Relaxed surfaces of CsAsS3 (Cmce)

Miller indices refer to the conventional cell with roughly a = 7.8 Å, b = 7.7 Å, c = 20.6 Å. A slab's termination, or an adsorbate's site, needn't be the most stable one. Unless it was free, the lattice is the bulk crystal's, which may come from another functional.

A (001) slab (4 As, 4 Cs and 12 S atoms), relaxed in r2SCAN+rVV10:
20
Lattice="5.46 0 0 -0.0587 5.4597 0 0 0 33.6216" pbc="T T F"
S 3.814 3.855 8.141
Cs 1.215 1.229 8.311
As 3.854 3.896 10.297
S 4.023 1.571 10.627
S 1.528 4.039 10.627
S 3.874 1.417 12.674
S 1.376 3.889 12.674
As 1.552 1.569 12.985
Cs 4.189 4.234 15.035
S 1.582 1.599 15.145
S 4.282 4.329 18.477
Cs 1.488 1.504 18.586
As 4.253 4.299 20.637
S 4.135 1.159 20.948
S 1.115 4.147 20.948
S 4.287 1.31 22.995
S 1.263 4.301 22.995
As 1.153 1.166 23.324
Cs 3.916 3.958 25.311
S 1.114 1.126 25.481

A (131) slab (20 As, 20 Cs and 60 S atoms), relaxed in r2SCAN+rVV10 with the first 40 atoms held:
100
Lattice="12.2614 0 0 -4.8889 20.7383 0 0 0 29.9076" pbc="T T F"
Cs -0.464 15.202 12.57
S 1.775 2.49 12.847
S 7.958 4.978 13.019
S 5.461 10.83 13.087
S 5.384 12.887 13.078
S 1.698 0.488 13.317
As 7.966 2.827 13.25
Cs 3.222 18.856 13.363
As -0.609 10.597 13.557
S 3.257 15.423 13.66
S -0.617 8.451 13.833
As 3.25 13.277 13.936
Cs -0.582 5.017 14.13
As 11.825 0.308 14.243
S 5.831 2.647 14.176
S 9.518 10.987 14.415
S -2.82 13.043 14.406
S 6.944 18.896 14.474
S 5.755 0.645 14.646
Cs 3.105 8.671 14.923
Cs 6.908 15.487 14.984
S 9.147 2.775 15.262
S 3.069 5.263 15.433
S 0.572 11.115 15.501
S 0.496 13.172 15.492
S 9.071 0.773 15.732
As 3.077 3.112 15.665
Cs -1.667 19.141 15.777
As 6.763 10.882 15.972
S -1.631 15.708 16.075
S 6.756 8.736 16.247
As -1.639 13.562 16.35
Cs 6.791 5.302 16.545
S 0.942 2.932 16.59
As 6.936 0.593 16.657
S 4.629 11.272 16.83
S 4.552 13.328 16.821
S 2.055 19.181 16.889
S 0.866 0.93 17.06
Cs -1.784 8.956 17.338
As 5.6 2.241 8.296
S 5.753 4.366 8.315
As 9.289 9.974 8.677
S 3.438 1.959 9.186
S 9.525 7.923 9.271
S 7.1 12.444 9.374
Cs 9.099 4.575 9.456
S 7.123 10.385 9.466
S -1.425 20.683 9.624
S 6.813 1.979 10.28
Cs 0.658 8.024 10.307
Cs 4.618 14.762 10.305
S -1.89 12.801 10.433
S -1.777 10.743 10.514
S 0.507 4.691 10.671
S 1.854 20.708 10.741
As 0.626 2.548 10.823
As 4.313 10.253 11.146
Cs -3.827 18.587 11.134
As 8.243 13.019 11.332
S 8.03 15.175 11.25
Cs 4.379 4.617 11.533
S 4.22 8.147 11.54
S 10.73 2.283 11.675
As -0.275 20.674 11.652
S 2.159 10.734 11.933
S 2.1 12.792 11.952
S -0.393 18.563 12.142
S 10.689 0.289 12.196
Cs 8.021 8.416 12.449
Cs 1.993 15.743 17.458
S 4.213 3.131 17.711
S 10.406 5.595 17.766
S 7.913 11.367 17.955
S 7.854 13.424 17.974
S 4.172 1.137 18.232
As 10.289 3.484 18.255
S 5.793 16.012 18.368
Cs 5.634 19.542 18.375
As 1.77 11.14 18.575
S 1.983 8.984 18.657
Cs 1.579 5.571 18.774
As 5.7 13.906 18.762
As 2.014 0.872 19.084
S 8.159 3.451 19.166
S -2.756 19.467 19.237
S -0.471 13.416 19.394
S -0.358 11.358 19.474
S 8.089 1.442 19.628
Cs 5.395 9.396 19.602
Cs -2.907 16.134 19.601
S 11.438 3.475 20.284
S 2.89 13.773 20.442
S 2.913 11.714 20.533
Cs 0.914 19.583 20.451
S 0.488 16.235 20.637
S 11.463 1.462 20.722
As 0.725 14.185 21.231
As 9.301 1.179 21.612
S 4.261 19.793 21.593

A (010) slab (12 As, 12 Cs and 36 S atoms), relaxed in r2SCAN+rVV10:
60
Lattice="7.763 0 0 0 20.5953 0 0 0 27.5253" pbc="T T F"
As 0 11.606 8.225
As 3.882 19.287 8.225
S 0 13.761 8.443
S 3.882 17.132 8.443
Cs 3.882 13.746 8.505
Cs 0 17.146 8.505
S 1.75 11.197 9.692
S 6.013 11.197 9.692
S 2.132 19.696 9.692
S 5.631 19.696 9.692
S 2.145 1.153 9.857
S 5.618 1.153 9.857
S 1.737 9.145 9.857
S 6.026 9.145 9.857
As 3.882 1.37 11.405
As 0 8.928 11.405
S 3.882 3.505 11.645
S 0 6.792 11.645
Cs 0 3.383 11.703
Cs 3.882 6.915 11.703
As 3.882 11.593 12.132
Cs 0 13.618 12.077
S 3.882 13.765 12.126
S 0 17.128 12.126
Cs 3.882 17.275 12.077
As 0 19.3 12.132
S 2.143 11.32 13.653
S 5.62 11.32 13.653
S 1.739 19.573 13.653
S 6.024 19.573 13.653
S 1.739 1.022 13.873
S 6.024 1.022 13.873
S 2.143 9.275 13.873
S 5.62 9.275 13.873
As 0 1.296 15.393
Cs 3.882 3.321 15.448
S 0 3.467 15.399
S 3.882 6.83 15.399
Cs 0 6.977 15.448
As 3.882 9.002 15.393
Cs 3.882 13.681 15.822
Cs 0 17.212 15.822
S 0 13.803 15.88
S 3.882 17.09 15.88
As 0 11.667 16.121
As 3.882 19.225 16.121
S 1.737 11.451 17.668
S 6.026 11.451 17.668
S 2.145 19.442 17.668
S 5.618 19.442 17.668
S 2.132 0.899 17.833
S 5.631 0.899 17.833
S 1.75 9.399 17.833
S 6.013 9.399 17.833
Cs 0 3.449 19.02
Cs 3.882 6.849 19.02
S 3.882 3.463 19.082
S 0 6.835 19.082
As 3.882 1.308 19.3
As 0 8.99 19.3

A (100) slab (12 As, 12 Cs and 36 S atoms), relaxed in r2SCAN+rVV10:
60
Lattice="7.68 0 0 0 20.5953 0 0 0 27.6345" pbc="T T F"
S 0.085 1.029 8.084
S 3.925 9.269 8.084
S 3.755 11.326 8.084
S 7.595 19.567 8.084
As 1.623 1.34 9.806
As 5.463 8.957 9.806
As 2.217 11.638 9.806
As 6.057 19.255 9.806
Cs 5.548 3.355 9.957
S 1.595 3.491 9.984
S 5.435 6.807 9.984
Cs 1.708 6.942 9.957
Cs 5.972 13.653 9.957
S 2.245 13.788 9.984
S 6.085 17.104 9.984
Cs 2.132 17.24 9.957
S 0.173 1.015 11.586
S 4.013 9.283 11.586
S 3.667 11.313 11.586
S 7.507 19.58 11.586
S 3.973 1.019 12.087
S 0.133 9.278 12.087
S 7.547 11.317 12.087
S 3.707 19.576 12.087
As 5.504 1.312 13.817
Cs 1.715 3.359 13.817
S 5.454 3.476 13.817
S 1.614 6.822 13.817
Cs 5.555 6.939 13.817
As 1.664 8.985 13.817
As 6.016 11.61 13.817
Cs 2.125 13.656 13.817
S 6.066 13.774 13.817
S 2.226 17.119 13.817
Cs 5.965 17.237 13.817
As 2.176 19.283 13.817
S 3.973 1.019 15.547
S 0.133 9.278 15.547
S 7.547 11.317 15.547
S 3.707 19.576 15.547
S 0.173 1.015 16.048
S 4.013 9.283 16.048
S 3.667 11.313 16.048
S 7.507 19.58 16.048
Cs 5.548 3.355 17.677
S 1.595 3.491 17.651
S 5.435 6.807 17.651
Cs 1.708 6.942 17.677
Cs 5.972 13.653 17.677
S 2.245 13.788 17.651
S 6.085 17.104 17.651
Cs 2.132 17.24 17.677
As 1.623 1.34 17.829
As 5.463 8.957 17.829
As 2.217 11.638 17.829
As 6.057 19.255 17.829
S 0.085 1.029 19.551
S 3.925 9.269 19.551
S 3.755 11.326 19.551
S 7.595 19.567 19.551

A (311) slab (20 As, 20 Cs and 60 S atoms), relaxed in r2SCAN+rVV10 with the first 38 atoms held:
100
Lattice="12.1563 0 0 4.8783 20.7407 0 0 0 29.7247" pbc="T T F"
Cs 14.074 15.564 12.696
As 5.117 7.269 12.794
S 11.511 7.517 13.137
S 7.641 17.897 13.06
As 13.635 20.239 13.103
S 11.279 9.556 13.302
S 8.734 1.647 13.351
S 7.872 19.917 13.379
Cs 5.557 11.908 13.495
Cs 8.841 5.063 13.794
S 5.664 15.325 13.938
S 11.404 17.796 13.911
S 3.118 7.416 13.988
S 2.887 9.454 14.152
As 5.641 17.474 14.187
S 11.636 19.816 14.23
As 9.28 9.702 14.496
Cs 12.48 1.407 14.594
S 9.303 11.85 14.759
S 12.373 4.832 14.965
Cs 9.196 15.274 15.131
As 12.395 6.979 15.229
S 14.918 17.607 15.495
As 8.756 19.949 15.538
S 6.633 7.227 15.573
S 6.401 9.266 15.737
S 3.856 1.357 15.786
S 15.15 19.627 15.814
Cs 12.835 11.619 15.93
Cs 3.962 4.773 16.229
S 6.526 17.506 16.346
S 10.396 7.126 16.423
S 12.942 15.035 16.373
S 10.165 9.164 16.587
As 12.919 17.184 16.622
S 6.757 19.526 16.665
As 4.402 9.413 16.931
Cs 7.601 1.117 17.029
S 9.192 8.108 8.206
S 5.402 18.517 8.152
S 9.099 10.157 8.423
S 5.563 20.549 8.467
Cs 6.573 5.891 9.099
As 15.527 17.988 9.239
S 15.614 15.867 9.258
As 7.08 10.425 9.588
Cs 10.319 1.882 9.956
S 9.927 5.333 10.14
S 7.233 12.48 10.156
As 10.058 7.494 10.278
Cs 6.821 15.869 10.264
S 12.486 18.18 10.558
As 6.453 20.573 10.609
S 4.175 7.885 10.732
S 3.981 9.937 10.818
S 1.57 1.969 11.008
S 12.689 20.196 10.956
Cs 10.628 12.217 11.094
S 16.324 18.132 11.429
Cs 1.479 5.346 11.464
S 8.129 7.711 11.554
S 10.491 15.585 11.628
S 7.841 9.747 11.672
As 10.529 17.731 11.75
S 16.676 20.125 11.818
As 14.176 10.059 12.075
Cs 5.137 1.655 12.343
S 5.059 5.136 12.4
S 14.144 12.158 12.523
S 7.532 4.523 17.202
S 4.46 11.545 17.324
Cs 4.382 15.026 17.382
As 7.5 6.622 17.649
S 9.878 17.297 17.907
As 16.025 19.691 17.975
S 11.185 1.097 18.097
S 1.679 6.934 18.053
S 13.547 8.971 18.17
Cs 8.04 11.336 18.261
S 10.23 19.29 18.296
Cs 11.047 4.464 18.631
S 7.95 14.713 18.716
S 13.865 17.226 18.769
S 5.538 6.745 18.907
S 5.345 8.796 18.992
As 7.944 16.849 19.116
S 14.068 19.242 19.167
As 11.617 9.188 19.447
Cs 2.699 0.813 19.461
S 2.287 4.202 19.568
S 11.749 11.348 19.584
Cs 11.357 14.8 19.769
As 2.439 6.257 20.137
S 6.061 0.815 20.467
As 11.027 19.434 20.485
Cs 2.946 10.791 20.626
S 12.576 6.525 21.302
S 8.835 16.874 21.258
S 12.484 8.573 21.519
S 8.996 18.906 21.573

A (130) slab (20 As, 20 Cs and 60 S atoms), relaxed in r2SCAN+rVV10 with the first 46 atoms held:
100
Lattice="12.2614 0 0 0 20.5953 0 0 0 30.4419" pbc="T T F"
S 6.663 1.022 12.613
Cs 0.738 17.214 12.612
S 7.034 9.276 12.735
S 6.587 19.574 12.845
Cs 0.621 6.917 12.968
S 6.957 11.319 12.967
As 0.593 1.309 13.052
S 0.586 3.472 13.075
S 4.46 17.123 13.72
As 4.453 19.287 13.743
S 10.35 9.276 13.828
Cs 4.425 13.679 13.827
S 10.72 1.022 13.95
S 10.273 11.319 14.06
Cs 4.307 3.381 14.183
S 10.644 19.574 14.182
S 4.272 6.826 14.29
As 4.279 8.989 14.268
S 8.146 13.77 14.936
S 1.775 1.022 15.044
As 8.139 11.606 14.958
Cs 8.111 17.214 15.043
S 2.145 9.276 15.166
S 1.698 19.574 15.276
Cs 7.994 6.917 15.399
S 2.069 11.319 15.398
As 7.966 1.309 15.484
S 7.958 3.472 15.506
S 11.832 17.123 16.152
As 11.825 19.287 16.174
S 5.461 9.276 16.259
Cs 11.797 13.679 16.259
S 5.831 1.022 16.382
S 5.384 11.319 16.491
Cs 11.68 3.381 16.614
S 5.755 19.574 16.614
S 11.645 6.826 16.722
As 11.652 8.989 16.699
As 3.25 11.606 17.389
S 3.257 13.77 17.367
S 9.147 1.022 17.475
Cs 3.222 17.214 17.474
S 9.518 9.276 17.597
S 9.071 19.574 17.707
Cs 3.105 6.917 17.83
S 9.441 11.319 17.829
As 10.452 1.28 8.07
S 10.626 3.386 8.334
S 8.279 0.932 8.911
S 8.279 19.476 9.112
As 1.919 8.9 9.373
Cs 1.696 3.469 9.482
S 2.136 6.793 9.744
S 11.644 0.763 10.017
S 12.033 9.257 10.226
S 11.554 19.306 10.215
S 12.036 11.314 10.349
Cs 5.803 17.358 10.334
As 5.51 1.316 10.613
S 5.397 3.459 10.705
Cs 5.553 6.815 10.746
As 9.425 19.192 11.124
S 3.15 9.443 11.267
S 9.22 17.039 11.341
S 3.354 0.972 11.443
S 3.057 11.497 11.427
Cs 9.26 3.299 11.561
Cs 9.624 13.655 11.565
S 3.292 19.526 11.723
As 9.177 8.923 11.853
S 9.116 6.78 11.991
As 0.934 11.64 12.354
S 0.806 13.794 12.534
S 3.037 3.496 17.908
As 2.909 1.342 18.088
S 6.988 17.077 18.451
As 6.927 19.221 18.589
S 0.552 9.229 18.719
Cs 6.48 3.358 18.877
Cs 6.844 13.597 18.881
S 0.786 1.2 19.015
S 0.49 11.269 18.999
S 6.885 6.742 19.101
S 0.693 19.74 19.175
As 6.68 8.895 19.318
S 10.708 13.757 19.737
Cs 10.551 17.112 19.696
As 10.594 11.614 19.829
S 4.069 1.016 20.093
Cs 10.302 7.061 20.108
S 4.551 9.008 20.227
S 4.071 19.554 20.216
S 4.46 11.061 20.425
S 1.707 17.091 20.698
Cs 2.147 13.767 20.96
As 1.924 19.198 21.068
S 7.825 9.179 21.33
S 7.826 11.23 21.531
S 5.479 13.683 22.108
As 5.652 11.578 22.372

A (121) slab (28 As, 28 Cs and 84 S atoms), relaxed in r2SCAN+rVV10 with the first 62 atoms held:
140
Lattice="17.3217 0 0 6.9583 20.8809 0 0 0 30.5735" pbc="T T F"
S 14.709 9.046 12.729
S 20.791 11.528 12.716
S 12.372 13.608 12.765
S 17.204 1.124 12.932
S 12.48 11.556 12.886
Cs 9.743 16.017 12.866
S 8.893 1.152 13.102
As 18.444 13.96 13.129
Cs 14.759 5.632 13.198
S 6.048 5.738 13.282
As 14.965 0.938 13.561
As 6.058 3.601 13.618
S 21.933 19.681 13.896
As 9.538 11.46 14.05
Cs 13.222 19.788 13.981
S 12.13 3.387 14.076
S 3.819 3.415 14.247
Cs 18.238 9.403 14.312
S 15.501 13.863 14.292
S 9.527 9.33 14.427
S 15.61 11.812 14.413
S 13.272 16.374 14.449
S 7.19 13.892 14.463
S 12.022 1.407 14.629
S 7.298 11.84 14.584
Cs 21.883 16.301 14.564
S 3.711 1.436 14.8
As 13.262 14.243 14.826
Cs 9.577 5.915 14.895
S 18.188 6.022 14.98
As 9.783 1.221 15.258
As 18.198 3.885 15.316
S 16.752 19.965 15.594
As 4.356 11.744 15.747
Cs 8.041 20.072 15.678
S 6.949 3.67 15.774
S 15.959 3.699 15.944
Cs 13.056 9.686 16.01
S 10.32 14.147 15.99
S 4.345 9.613 16.124
S 10.428 12.095 16.111
S 8.091 16.657 16.147
S 19.33 14.175 16.16
S 6.84 1.691 16.327
S 19.438 12.124 16.281
Cs 16.702 16.584 16.261
S 15.851 1.719 16.497
As 8.08 14.527 16.524
Cs 4.395 6.199 16.592
S 13.006 6.306 16.677
As 4.601 1.505 16.955
As 13.017 4.168 17.013
S 11.57 20.249 17.291
As 16.496 12.027 17.444
Cs 20.181 20.355 17.376
S 1.767 3.954 17.471
S 10.777 3.983 17.642
Cs 7.875 9.97 17.707
S 5.138 14.431 17.687
S 5.246 12.379 17.808
S 20.231 16.941 17.844
S 14.148 14.459 17.858
S 4.585 4.76 8.276
As 4.471 2.637 8.385
As 7.945 10.554 8.913
S 2.208 2.36 8.959
S 5.657 12.992 9.178
S 5.687 10.942 9.375
S 2.204 0.381 9.532
S 8.141 8.54 9.629
Cs 20.363 15.184 9.657
Cs 7.643 5.208 9.945
S 16.466 5.272 10.086
As 16.418 3.157 10.168
S 5.374 2.543 10.544
As 19.954 10.742 10.691
S 8.72 13.485 10.679
S 14.134 2.824 10.75
Cs 6.57 19.281 10.81
S 8.857 11.435 10.863
S 17.663 13.242 11.032
S 5.271 0.565 11.119
Cs 11.33 8.764 11.101
S 17.661 11.183 11.108
S 6.228 15.83 11.052
Cs 2.658 5.218 11.217
As 6.48 13.685 11.256
S 14.133 0.855 11.363
S 20.084 8.728 11.366
Cs 14.969 15.566 11.38
As 3.028 0.534 11.703
S 11.146 5.482 11.669
As 11.245 3.347 11.923
S 17.283 3.089 12.335
S 9.83 19.331 12.302
As 14.73 11.152 12.355
S 9 3.125 12.524
Cs 6.186 9.136 12.556
S 18.396 16.081 12.61
Cs 18.551 19.589 12.584
S 20.707 13.59 12.682
S 14.233 12.397 17.891
S 1.66 1.982 18.05
Cs 16.389 6.398 17.989
S 16.544 9.906 17.963
Cs 11.432 16.851 18.017
S 10.698 2.017 18.238
As 20.209 14.835 18.219
S 7.787 6.656 18.271
As 16.736 1.759 18.651
As 7.631 4.572 18.87
S 23.793 20.505 18.904
S 13.848 4.251 19.21
Cs 19.971 10.421 19.194
S 14.856 17.259 19.208
As 11.138 12.302 19.318
Cs 14.959 20.769 19.356
S 5.389 4.541 19.454
S 11.389 10.157 19.521
S 17.277 12.745 19.541
S 17.278 14.804 19.465
Cs 6.288 17.223 19.472
S 8.761 14.552 19.71
S 13.847 2.282 19.823
Cs 11.048 6.706 19.763
S 8.898 12.502 19.894
As 14.985 15.245 19.882
S 5.286 2.563 20.03
As 11.564 1.949 20.406
S 18.474 20.715 20.488
Cs 9.975 20.779 20.628
Cs 14.577 10.803 20.916
S 9.477 17.447 20.945
S 8.456 4.725 21.041
S 11.931 15.045 21.199
S 11.961 12.995 21.396
S 8.452 2.746 21.615
As 9.673 15.433 21.661
As 6.189 2.469 22.188
S 6.075 0.346 22.297

A (401) slab (24 As, 24 Cs and 72 S atoms), relaxed in r2SCAN+rVV10 with the first 60 atoms held:
120
Lattice="7.68 0 0 -3.84 41.373 0 0 0 30.6749" pbc="T T F"
S 1.62 5.703 12.596
Cs 5.573 5.794 12.605
S 3.962 28.847 12.632
As 1.643 7.857 12.799
S 3.718 30.882 12.824
As 6.037 10.463 13.045
S 0.122 28.811 13.02
Cs 2.107 12.526 13.239
S 6.06 12.616 13.248
S -0.122 30.845 13.212
S 2.22 15.955 13.563
Cs 5.947 16.046 13.571
S -0.122 39.1 13.598
As 2.197 18.109 13.766
S 0.122 41.134 13.79
As 5.483 20.715 14.011
S 3.718 39.063 13.987
Cs 1.733 22.778 14.205
S 5.46 22.869 14.214
S -3.718 41.097 14.178
S 1.62 26.207 14.529
Cs -2.107 26.298 14.537
S 0.122 7.979 14.564
As 1.643 28.361 14.732
S -0.122 10.013 14.756
S 3.962 7.942 14.953
As -1.643 30.967 14.977
S 3.718 9.977 15.144
Cs 2.107 33.03 15.172
S -1.62 33.121 15.18
S 3.718 18.231 15.53
S 2.22 36.46 15.495
Cs -1.733 36.55 15.503
S 3.962 20.265 15.722
As 2.197 38.613 15.698
S -0.122 18.194 15.919
As -2.197 41.219 15.943
Cs 5.573 1.909 16.138
S 1.62 2 16.146
S 0.122 20.229 16.111
S 5.46 5.339 16.461
Cs 1.733 5.43 16.469
S 0.122 28.483 16.497
As 5.483 7.493 16.664
S -0.122 30.518 16.688
As 2.197 10.099 16.909
S 3.962 28.447 16.885
Cs 5.947 12.162 17.104
S 2.22 12.252 17.112
S 3.718 30.481 17.077
S 6.06 15.591 17.427
Cs 2.107 15.682 17.435
S 3.718 38.735 17.463
As -1.643 17.745 17.63
S -3.718 40.77 17.654
As 1.643 20.351 17.875
S -0.122 38.699 17.851
S 0.122 40.733 18.043
Cs 5.573 22.414 18.07
S 1.62 22.504 18.078
S -0.103 18.996 8.086
S 0.094 21.039 8.298
S 3.916 29.173 9.126
S 3.771 31.222 9.321
S 6.06 16.35 9.719
Cs 2.086 16.575 9.71
As -1.643 18.491 9.774
As 1.621 21.15 10.047
S -0.074 39.426 10.093
S 3.91 0.103 10.289
Cs -2.133 23.115 10.383
S 1.629 23.273 10.433
Cs 1.694 26.681 10.715
S -2.277 26.526 10.762
As -2.253 28.681 10.828
S 0.157 8.311 11.072
As 2.258 31.385 11.081
S -0.15 10.344 11.268
Cs -1.689 33.371 11.354
S 2.282 33.514 11.422
S -0.185 18.642 11.584
S -1.558 36.777 11.727
Cs 2.151 36.931 11.686
S 0.174 20.66 11.793
As -1.585 38.933 11.793
As 5.424 0.26 12.049
S 3.725 18.559 12.074
Cs 1.7 2.269 12.337
S 3.951 20.594 12.268
S 5.404 2.39 12.391
S -2.276 25.818 18.284
Cs 1.7 25.938 18.338
S 3.951 7.614 18.406
S 3.725 9.648 18.601
As -2.256 27.948 18.626
S 0.174 7.548 18.882
As 2.255 30.648 18.881
S 2.282 32.803 18.948
Cs -1.689 32.65 18.988
S -0.185 9.565 19.091
S -1.558 36.066 19.253
Cs 2.151 36.209 19.321
S -0.15 17.864 19.407
S 0.157 19.896 19.603
As -1.582 38.195 19.594
As 1.587 40.9 19.847
S 5.403 1.682 19.913
Cs 1.694 1.527 19.96
S 1.629 4.934 20.241
Cs 5.547 5.092 20.292
S 3.91 28.105 20.386
As 1.621 7.057 20.628
S 3.766 30.154 20.582
As 6.037 9.716 20.901
Cs 2.086 11.632 20.964
S 6.06 11.857 20.956
S -0.069 38.358 21.354
S 0.076 40.408 21.548
S 0.094 7.168 22.377
S -0.103 9.212 22.589

A (311) slab (20 As, 20 Cs and 60 S atoms), relaxed in r2SCAN+rVV10 with the first 38 atoms held:
100
Lattice="12.1563 0 0 4.8783 20.7407 0 0 0 29.7247" pbc="T T F"
Cs 14.074 15.564 12.696
As 5.117 7.269 12.794
S 11.511 7.517 13.137
S 7.641 17.897 13.06
As 13.635 20.239 13.103
S 11.279 9.556 13.302
S 8.734 1.647 13.351
S 7.872 19.917 13.379
Cs 5.557 11.908 13.495
Cs 8.841 5.063 13.794
S 5.664 15.325 13.938
S 11.404 17.796 13.911
S 3.118 7.416 13.988
S 2.887 9.454 14.152
As 5.641 17.474 14.187
S 11.636 19.816 14.23
As 9.28 9.702 14.496
Cs 12.48 1.407 14.594
S 9.303 11.85 14.759
S 12.373 4.832 14.965
Cs 9.196 15.274 15.131
As 12.395 6.979 15.229
S 14.918 17.607 15.495
As 8.756 19.949 15.538
S 6.633 7.227 15.573
S 6.401 9.266 15.737
S 3.856 1.357 15.786
S 15.15 19.627 15.814
Cs 12.835 11.619 15.93
Cs 3.962 4.773 16.229
S 6.526 17.506 16.346
S 10.396 7.126 16.423
S 12.942 15.035 16.373
S 10.165 9.164 16.587
As 12.919 17.184 16.622
S 6.757 19.526 16.665
As 4.402 9.413 16.931
Cs 7.601 1.117 17.029
S 9.246 8.083 8.197
S 5.434 18.461 8.173
S 9.089 10.127 8.422
S 5.537 20.503 8.455
Cs 3.696 12.528 8.844
As 15.581 17.943 9.246
S 15.721 15.793 9.279
As 7.051 10.296 9.53
Cs 10.25 2.016 9.916
S 7.026 12.422 9.996
S 10.226 5.403 10.224
As 10.084 7.548 10.299
Cs 6.977 15.875 10.329
S 12.506 18.164 10.566
As 6.421 20.561 10.605
S 4.269 7.692 10.668
S 3.981 9.723 10.842
S 12.708 20.183 10.949
S 1.505 1.943 11.011
Cs 10.418 12.151 11.161
Cs 1.561 5.36 11.426
S 16.336 18.092 11.43
S 8.061 7.642 11.452
S 7.76 9.67 11.639
S 10.529 15.566 11.618
As 10.546 17.718 11.744
S 16.625 20.102 11.775
As 14.163 9.923 12.042
S 14.191 12.091 12.12
Cs 5.137 1.719 12.246
S 5.064 5.105 12.73
S 4.455 11.577 16.995
Cs 4.382 14.962 17.479
S 7.485 4.59 17.605
As 7.512 6.759 17.683
S 9.929 17.32 17.95
As 16.008 19.705 17.98
S 11.147 1.115 18.106
S 1.759 7.011 18.086
S 13.614 9.039 18.273
Cs 7.959 11.321 18.299
S 10.218 19.33 18.295
Cs 11.257 4.531 18.564
S 8.015 14.739 18.713
S 13.846 17.24 18.776
S 5.538 6.958 18.883
S 5.251 8.99 19.057
As 7.976 16.861 19.12
S 14.048 19.258 19.159
Cs 2.543 0.807 19.395
As 11.591 9.134 19.426
S 11.45 11.279 19.501
S 2.494 4.259 19.729
Cs 11.425 14.666 19.808
As 2.468 6.386 20.195
S 5.955 0.888 20.445
As 10.973 19.48 20.479
Cs 5.823 4.154 20.881
S 12.586 6.555 21.302
S 8.861 16.919 21.27
S 12.43 8.599 21.527
S 8.963 18.961 21.551

A (241) slab (24 As, 24 Cs and 72 S atoms), relaxed in r2SCAN+rVV10 with the first 51 atoms held:
120
Lattice="17.3217 0 0 -5.1817 20.667 0 0 0 28.9075" pbc="T T F"
S 5.172 1.933 12.218
S 14.183 1.948 12.391
S -0.118 20.582 12.607
S 8.893 20.597 12.779
Cs 11.28 7.91 12.947
As 2.579 9.981 12.855
S 2.569 7.827 13.056
Cs 2.619 4.386 13.242
S 8.651 10.302 13.246
As -2.357 20.345 13.218
S 11.23 4.485 13.335
S 8.543 12.357 13.294
S 0.34 10.317 13.418
S -2.347 18.188 13.377
As 11.24 2.328 13.494
S 0.232 12.371 13.466
Cs 6.264 18.287 13.47
S 6.314 14.846 13.656
Cs -2.397 14.764 13.765
S -0.01 2.077 13.933
As 6.304 12.692 13.858
S 9.001 2.091 14.106
S 17.204 0.059 14.322
S 8.893 0.073 14.494
As 14.719 10.125 14.57
Cs 6.098 8.053 14.662
S 14.709 7.971 14.771
As 9.783 20.489 14.933
Cs 14.759 4.53 14.957
S 6.048 4.629 15.05
S 3.47 10.445 14.961
S 3.361 12.5 15.009
S 12.48 10.46 15.133
S 9.793 18.331 15.092
As 6.058 2.471 15.209
S 12.372 12.514 15.181
Cs 1.082 18.43 15.185
S 1.132 14.989 15.371
Cs 9.743 14.907 15.48
S 12.13 2.22 15.648
As 1.122 12.835 15.573
S 3.819 2.234 15.821
S 12.022 0.202 16.037
S 3.711 0.216 16.209
As 9.538 10.268 16.285
Cs 0.916 8.196 16.377
S 9.527 8.114 16.486
As 4.601 20.632 16.648
Cs 9.577 4.673 16.672
S -1.82 12.643 16.724
S 4.612 18.474 16.807
As 9.651 1.806 8.214
S 9.786 3.927 8.299
S 7.377 1.507 8.732
S 2.172 20.152 9.119
As 13.115 9.611 9.42
S 10.825 12.04 9.832
S 10.862 9.981 9.903
Cs 12.853 4.206 9.954
S 13.3 7.557 10.018
As 4.298 2.179 10.058
S 4.341 4.292 10.103
Cs -0.545 18.266 10.168
S 10.522 1.495 10.369
Cs 8.151 14.234 10.484
S 2.011 1.826 10.598
S 5.223 20.136 10.742
S -3.218 20.477 11.029
Cs 7.822 4.167 11.237
As 7.794 9.689 11.173
As 2.973 20.066 11.301
Cs -0.751 7.693 11.362
S 14.038 10.363 11.42
S 13.899 12.422 11.365
S 7.893 7.614 11.641
S 5.511 10.12 11.628
S -1.02 4.38 11.747
S 5.487 12.181 11.704
S 2.755 17.929 11.654
As 16.425 2.229 11.794
As 11.655 12.594 11.94
S 11.434 14.751 11.859
Cs 11.604 18.165 12.037
Cs 2.938 14.635 12.309
S 0.771 4.833 16.704
S -1.716 10.586 16.693
S 7.278 10.589 16.754
S 7.192 12.639 16.911
S 13.342 15.168 16.923
As 0.635 2.705 17.104
Cs -4.216 18.703 17.145
As 13.26 13.052 17.26
S 6.864 2.382 17.424
Cs 4.434 15.022 17.416
S 15.712 2.606 17.68
S 6.841 0.364 17.866
Cs 13.011 8.532 17.876
S 15.606 0.582 18.071
Cs 4.057 4.782 18.142
S 4.398 8.203 18.183
As 4.173 10.364 18.186
S -0.701 18.562 18.297
As 4.557 0.034 18.358
S 10.325 10.749 18.456
Cs 8.057 18.613 18.543
S 10.305 12.809 18.554
S 7.92 15.266 18.563
S 1.932 10.536 18.746
S 1.822 12.596 18.772
Cs -0.568 15.299 18.81
As 8.017 13.18 19.008
S 1.465 2.652 19.277
Cs 7.592 8.709 19.593
S 1.462 0.627 19.657
S 11.226 18.83 20.115
As 16.523 0.287 20.207
S 4.994 10.823 20.32
S 4.989 12.882 20.351
S 2.579 15.35 20.382
As 2.717 13.277 20.832
